Relaxed structures: R-3m KSmS2(10-14) on I-42d CuInSe2(110)

4 cells of KSmS2(10-14) on 3 of CuInSe2(110), with [1-210] along [1-10]; the film is strained by +0.1% and −0.6% in the plane and +0.4% along its normal. The learned potential PET-MAD placed the film on the substrate, for up to three pairs of terminations. DFT then relaxed up to 6 Å on each side of the interface, with the rest of the substrate held and the rest of the film rigid, and the same atoms of each slab alone.

The interface (33 Cu, 33 In, 28 K, 56 S, 66 Se and 28 Sm atoms), relaxed in r2SCAN+rVV10:
244
Lattice="4.7131 6.689 0 -16.5965 6.689 0 0 0 56" pbc="T T F"
Se -14.044 7.616 7.366
Se -6.941 7.616 7.366
Se 0.162 7.616 7.366
Se -9.491 4.078 7.533
Se -2.388 4.078 7.533
Se -11.881 10.767 7.533
In -16.115 6.515 8.238
In -9.012 6.515 8.238
In -1.908 6.515 8.238
Cu -4.436 3.074 8.255
Cu -13.929 9.763 8.255
Cu -6.826 9.763 8.255
Cu -13.288 6.815 9.475
Cu -6.184 6.815 9.475
Cu 0.919 6.815 9.475
Se -5.91 4.343 9.579
Se 1.193 4.343 9.579
Se -8.3 11.032 9.579
In -1.187 3.265 9.68
In -10.681 9.954 9.68
In -3.577 9.954 9.68
Se -1.371 0.689 9.811
Se -10.864 7.378 9.811
Se -3.761 7.378 9.811
Se -14.312 7.451 11.579
Se -7.209 7.451 11.579
Se -0.105 7.451 11.579
In -4.744 3.377 11.702
In 2.359 3.377 11.702
Cu -9.502 6.684 11.686
Cu -2.399 6.684 11.686
Cu 4.705 6.684 11.686
In -7.134 10.066 11.702
Se -9.405 4.273 11.837
Se -2.302 4.273 11.837
Se -11.795 10.962 11.837
Se -1.115 0.937 13.627
Se -10.609 7.626 13.627
Se -3.506 7.626 13.627
Cu -8.298 3.344 13.751
Cu -1.195 3.345 13.751
In -13.045 6.689 13.751
In -5.942 6.689 13.751
In 1.161 6.689 13.751
Cu -10.688 10.034 13.751
Se -6.005 4.08 13.874
Se 1.099 4.08 13.874
Se -8.395 10.769 13.874
Se -9.556 4.08 15.673
Se -2.453 4.08 15.673
Se -11.946 10.769 15.673
In 0 0 15.796
Cu -4.747 3.345 15.796
Cu 2.357 3.344 15.796
In -9.493 6.689 15.796
In -2.39 6.689 15.796
Cu -7.137 10.034 15.796
Se -14.16 7.626 15.92
Se -7.057 7.626 15.92
Se 0.046 7.626 15.92
Se -5.862 4.282 17.718
Se 1.241 4.282 17.718
Se -8.252 10.971 17.718
In -8.298 3.344 17.842
In -1.195 3.345 17.842
Cu -13.045 6.689 17.842
Cu -5.942 6.689 17.842
Cu 1.161 6.689 17.842
In -10.688 10.034 17.842
Se -1.258 0.735 17.966
Se -10.751 7.424 17.966
Se -3.648 7.424 17.966
Se -14.303 7.424 19.764
Se -7.2 7.424 19.764
Se -0.096 7.424 19.764
Cu 0 0 19.888
In -4.747 3.345 19.888
In 2.357 3.344 19.888
Cu -9.493 6.689 19.888
Cu -2.39 6.689 19.888
In -7.137 10.034 19.888
Se -9.414 4.282 20.011
Se -2.311 4.282 20.011
Se -11.804 10.971 20.011
Se -1.115 0.937 21.81
Se -10.609 7.626 21.81
Se -3.506 7.626 21.81
Cu -8.298 3.344 21.933
Cu -1.195 3.345 21.933
In -13.045 6.689 21.933
In -5.942 6.689 21.933
In 1.161 6.689 21.933
Cu -10.688 10.034 21.933
Se -6.005 4.08 22.057
Se 1.099 4.08 22.057
Se -8.395 10.769 22.057
Se -2.556 4.136 23.773
Se -11.96 10.751 23.779
Se -9.524 4.08 23.888
Cu -14.208 10 23.911
In -11.843 13.33 23.917
In -9.507 6.711 24.027
In -2.455 6.728 24.017
Se -14.164 7.632 24.048
Se -0.043 7.712 24.029
Cu -7.112 10 23.984
Cu -4.858 3.453 24.131
Se -7.031 7.581 24.153
In -1.068 3.312 25.712
Se 1.312 4.26 25.808
Cu 1.082 6.618 25.783
Se -8.352 11.044 25.79
Se -1.374 0.764 25.938
Cu -13.062 6.753 25.981
In -10.747 10.024 25.957
In -8.267 3.396 26.085
Se -5.778 4.238 26.245
Cu -6.063 6.659 26.196
Se -10.794 7.452 26.188
Se -3.736 7.456 26.235
Cu -1.976 6.518 27.405
Cu -16.351 6.715 27.419
Se 0.207 7.072 27.945
Se -14.241 7.449 27.908
Se -2.022 4.205 27.968
Se -9.654 4.453 28.038
Se -7.377 7.506 28.039
In -7.353 10.088 27.967
Se -11.93 11.132 27.955
In -4.256 2.898 28.065
In -14.27 9.981 28.051
Cu -9.749 6.939 28.392
S -8.32 10.837 30.218
K -4.628 5.884 30.381
S -10.727 7.525 30.399
S 1.629 3.83 30.6
K -2.357 9.008 30.643
S -3.97 2.791 30.673
Sm -1.179 3.326 30.843
Sm 1.138 6.641 30.816
Sm -8.027 8.056 30.835
Sm -10.333 4.815 30.886
K -14.038 7.216 30.877
K -11.554 10.613 30.89
S -0.796 0.518 30.957
S -1.488 6.001 30.989
S -7.635 5.336 31.114
S -5.342 8.755 31.115
S -0.994 3.195 33.621
S -10.51 4.873 33.65
S 1.332 6.507 33.619
S -8.153 8.208 33.64
Sm -0.648 0.418 33.721
K -11.28 7.91 33.728
K -4.249 2.965 33.787
Sm 1.738 3.752 33.829
Sm -7.705 5.404 33.836
Sm -5.369 8.744 33.824
K -8.926 11.254 33.782
K -1.873 6.279 33.903
S -14.472 7.675 33.927
S -12.127 10.996 33.925
S -4.993 5.988 33.982
S -2.639 9.328 33.983
S -0.53 0.38 36.627
S 1.827 3.724 36.627
S -7.65 5.397 36.627
S -5.293 8.741 36.627
K -1.432 3.452 36.774
K -10.908 5.124 36.774
Sm -4.993 5.961 36.775
K 0.925 6.796 36.774
Sm -14.47 7.633 36.775
K -8.552 8.468 36.774
Sm -2.636 9.305 36.775
Sm -12.113 10.978 36.775
S -4.689 3.181 36.923
S -2.332 6.525 36.923
S -11.809 8.198 36.923
S -9.452 11.542 36.923
S -4.878 5.947 39.623
S -14.355 7.619 39.623
S -2.522 9.291 39.623
S -11.998 10.963 39.623
K -1.017 0.657 39.77
Sm -4.578 3.166 39.77
K 1.339 4.002 39.77
K -8.137 5.674 39.77
Sm -2.222 6.511 39.77
Sm -11.698 8.183 39.77
K -5.78 9.018 39.77
Sm -9.342 11.527 39.77
S -1.918 3.731 39.919
S -11.394 5.403 39.919
S 0.439 7.075 39.919
S -9.038 8.748 39.919
S -4.464 3.152 42.619
S -2.107 6.496 42.619
S -11.584 8.169 42.619
S -9.227 11.513 42.619
Sm -1.807 3.716 42.766
Sm -11.284 5.388 42.766
K -5.366 6.224 42.766
Sm 0.549 7.061 42.766
K -14.842 7.896 42.766
Sm -8.927 8.733 42.766
K -3.009 9.568 42.766
K -12.486 11.24 42.766
S -1.503 0.936 42.915
S 0.853 4.281 42.915
S -8.623 5.953 42.915
S -6.266 9.297 42.915
S -1.799 3.685 45.53
S -11.276 5.357 45.53
S 0.558 7.03 45.53
S -8.919 8.702 45.53
Sm -1.47 0.949 45.695
K -4.975 3.422 45.706
Sm 0.886 4.294 45.695
Sm -8.59 5.966 45.695
K -2.619 6.766 45.706
K -12.095 8.439 45.706
Sm -6.234 9.31 45.695
K -9.739 11.783 45.706
S -5.853 6.536 45.77
S -15.329 8.209 45.77
S -3.496 9.881 45.77
S -12.973 11.553 45.77
S -1.368 0.876 48.437
S 0.989 4.22 48.437
S -8.488 5.893 48.437
Sm -5.743 6.461 48.408
Sm -15.22 8.133 48.408
S -6.131 9.237 48.437
Sm -3.387 9.805 48.408
Sm -12.863 11.478 48.408
S -5.511 3.794 48.781
K -2.257 4.004 48.76
K -11.733 5.676 48.76
S -3.154 7.139 48.781
K 0.1 7.348 48.76
S -12.631 8.811 48.781
K -9.377 9.021 48.76
S -10.274 12.156 48.781

The strained slab of R-3m KSmS2(10-14) alone (28 K, 56 S and 28 Sm atoms), relaxed in r2SCAN+rVV10:
112
Lattice="4.7131 6.689 0 -16.5965 6.689 0 0 0 32" pbc="T T F"
S -3.836 2.665 6.902
K -4.68 5.763 6.901
S -1.479 6.01 6.901
K -14.157 7.435 6.902
S -10.956 7.682 6.902
K -2.324 9.107 6.903
K -11.8 10.779 6.903
S -8.599 11.026 6.901
S -0.77 0.506 7.213
S 1.586 3.85 7.213
S -7.891 5.523 7.213
S -5.534 8.867 7.213
Sm -1.195 3.307 7.252
Sm -10.672 4.979 7.252
Sm 1.161 6.651 7.252
Sm -8.315 8.324 7.252
S -1.088 3.23 9.94
S -10.564 4.903 9.94
S 1.269 6.575 9.94
S -8.208 8.247 9.94
Sm -0.658 0.425 10.01
K -4.281 2.974 10.027
Sm 1.698 3.77 10.009
Sm -7.778 5.442 10.009
K -1.924 6.318 10.028
K -11.401 7.991 10.028
Sm -5.422 8.787 10.01
K -9.044 11.336 10.027
S -5.061 6.028 10.165
S -14.537 7.7 10.165
S -2.704 9.372 10.165
S -12.181 11.045 10.165
S -0.612 0.432 12.857
S 1.745 3.776 12.857
S -7.732 5.449 12.857
S -5.375 8.793 12.857
K -1.514 3.503 13.004
K -10.99 5.176 13.004
Sm -5.075 6.013 13.004
K 0.843 6.848 13.004
Sm -14.552 7.685 13.004
K -8.634 8.52 13.004
Sm -2.718 9.357 13.004
Sm -12.195 11.029 13.004
S -4.771 3.233 13.153
S -2.414 6.577 13.153
S -11.891 8.25 13.153
S -9.534 11.594 13.153
S -4.96 5.998 15.853
S -14.437 7.671 15.853
S -2.604 9.343 15.853
S -12.08 11.015 15.853
K -1.099 0.709 16
Sm -4.66 3.218 16
K 1.258 4.053 16
K -8.219 5.726 16
Sm -2.304 6.563 16
Sm -11.78 8.235 16
K -5.862 9.07 16
Sm -9.424 11.579 16
S -2 3.783 16.149
S -11.476 5.455 16.149
S 0.357 7.127 16.149
S -9.12 8.799 16.149
S -4.546 3.204 18.848
S -2.189 6.548 18.848
S -11.666 8.22 18.848
S -9.309 11.565 18.848
Sm -1.889 3.768 18.996
Sm -11.366 5.44 18.996
K -5.448 6.275 18.996
Sm 0.467 7.112 18.996
K -14.924 7.948 18.996
Sm -9.009 8.785 18.996
K -3.091 9.62 18.996
K -12.568 11.292 18.996
S -1.585 0.988 19.144
S 0.772 4.332 19.144
S -8.705 6.005 19.144
S -6.348 9.349 19.144
S -1.881 3.737 21.76
S -11.358 5.409 21.76
S 0.476 7.082 21.76
S -9.001 8.754 21.76
Sm -1.553 1.001 21.925
K -5.057 3.474 21.936
Sm 0.804 4.346 21.925
Sm -8.672 6.018 21.925
K -2.701 6.818 21.936
K -12.177 8.49 21.936
Sm -6.316 9.362 21.925
K -9.821 11.835 21.936
S -5.935 6.588 21.999
S -15.411 8.26 21.999
S -3.578 9.933 21.999
S -13.055 11.605 21.999
Sm -5.825 6.513 24.638
Sm -15.302 8.185 24.638
Sm -3.469 9.857 24.638
Sm -12.945 11.529 24.638
S -1.45 0.927 24.667
S 0.907 4.272 24.667
S -8.57 5.944 24.667
S -6.213 9.289 24.667
S -5.593 3.846 25.011
K -2.339 4.056 24.989
K -11.816 5.728 24.989
S -3.236 7.191 25.011
K 0.018 7.4 24.989
S -12.713 8.863 25.011
K -9.459 9.072 24.989
S -10.356 12.207 25.011
